Relaxed surfaces of ThZrSb (P4/nmm)

Miller indices refer to the conventional cell with roughly a = 4.3 Å, c = 8.6 Å. A slab's termination, or an adsorbate's site, needn't be the most stable one. Unless it was free, the lattice is the bulk crystal's, which may come from another functional.

A (001) slab (4 Sb, 4 Th and 4 Zr atoms), relaxed in r2SCAN:
12
Lattice="4.348 0 0 0 4.348 0 0 0 30.4656" pbc="T T F"
Th 1.087 1.087 8.196
Sb 3.261 3.261 8.804
Zr 3.261 1.087 10.887
Zr 1.087 3.261 10.887
Sb 1.087 1.087 13.03
Th 3.261 3.261 14.043
Th 1.087 1.087 16.423
Sb 3.261 3.261 17.436
Zr 3.261 1.087 19.578
Zr 1.087 3.261 19.578
Sb 1.087 1.087 21.662
Th 3.261 3.261 22.27

A (111) slab (10 Sb, 10 Th and 10 Zr atoms), relaxed in r2SCAN:
30
Lattice="6.1491 0 0 3.0745 9.1596 0 0 0 28.6773" pbc="T T F"
Sb 6.149 0.595 7.695
Th 3.075 1.264 8.318
Zr 4.674 7.289 8.655
Zr 7.624 7.289 8.655
Th 6.149 3.725 9.009
Sb 3.075 4.675 9.079
Sb 6.149 8.622 10.853
Th 6.149 0.366 10.966
Zr 4.607 6.07 11.452
Zr 7.691 6.07 11.452
Th 3.075 2.707 11.799
Sb 6.149 3.557 12.163
Sb 3.075 7.563 13.617
Th 6.149 8.47 14
Zr 4.61 5.032 14.339
Zr 7.689 5.032 14.339
Th 6.149 1.593 14.677
Sb 3.075 2.501 15.06
Sb 6.149 6.507 16.514
Th 3.075 7.356 16.879
Zr 1.542 3.993 17.226
Zr 4.607 3.993 17.226
Th 3.075 0.538 17.711
Sb 6.149 1.442 17.824
Sb 3.075 5.389 19.598
Th 6.149 6.338 19.668
Zr 1.475 2.774 20.022
Zr 4.674 2.774 20.022
Th 3.075 8.799 20.36
Sb 3.075 0.309 20.983

A (110) slab (10 Sb, 10 Th and 10 Zr atoms), relaxed in r2SCAN with the first 12 atoms held:
30
Lattice="6.1491 0 0 0 8.6282 0 0 0 29.4554" pbc="T T F"
Sb 3.075 2.12 12.422
Th 0 3.109 12.422
Th 3.075 5.52 12.422
Sb 0 6.508 12.422
Zr 1.537 0 13.959
Zr 4.612 0 13.959
Sb 0 2.12 15.496
Th 3.075 3.109 15.496
Th 0 5.52 15.496
Sb 3.075 6.508 15.496
Zr 1.537 0 17.034
Zr 4.612 0 17.034
Zr 1.537 0 8.01
Zr 4.612 0 8.01
Sb 0 2.272 9.169
Sb 3.075 6.356 9.169
Th 3.075 2.99 9.428
Th 0 5.639 9.428
Zr 1.537 0 10.918
Zr 4.612 0 10.918
Sb 3.075 2.087 18.561
Th 0 3.106 18.588
Th 3.075 5.522 18.588
Sb 0 6.541 18.561
Zr 1.537 0 20.204
Zr 4.612 0 20.204
Th 3.075 3.109 21.491
Th 0 5.519 21.491
Sb 0 2.173 21.735
Sb 3.075 6.455 21.735

A (112) slab (10 Sb, 10 Th and 10 Zr atoms), relaxed in r2SCAN:
30
Lattice="6.1491 0 0 0 10.5952 0 0 0 26.7396" pbc="T T F"
Th 0 2.127 8.034
Sb 3.075 2.816 8.283
Sb 3.075 7.945 8.264
Zr 1.487 5.373 8.507
Zr 4.662 5.373 8.507
Th 0 8.624 8.962
Th 3.075 0.127 10.236
Sb 0 0.831 10.886
Zr 1.53 3.47 10.899
Zr 4.619 3.47 10.899
Sb 0 6.135 10.955
Th 3.075 6.892 11.376
Th 0 8.884 12.782
Sb 3.075 9.647 13.331
Zr 1.537 1.673 13.37
Zr 4.612 1.673 13.37
Sb 3.075 4.295 13.409
Th 0 5.058 13.958
Th 3.075 7.05 15.363
Sb 0 7.807 15.785
Zr 1.53 10.472 15.841
Zr 4.619 10.472 15.841
Sb 0 2.516 15.853
Th 3.075 3.22 16.504
Th 0 5.318 17.778
Zr 1.487 8.569 18.233
Zr 4.662 8.569 18.233
Sb 3.075 0.531 18.457
Sb 3.075 5.997 18.475
Th 0 1.22 18.706
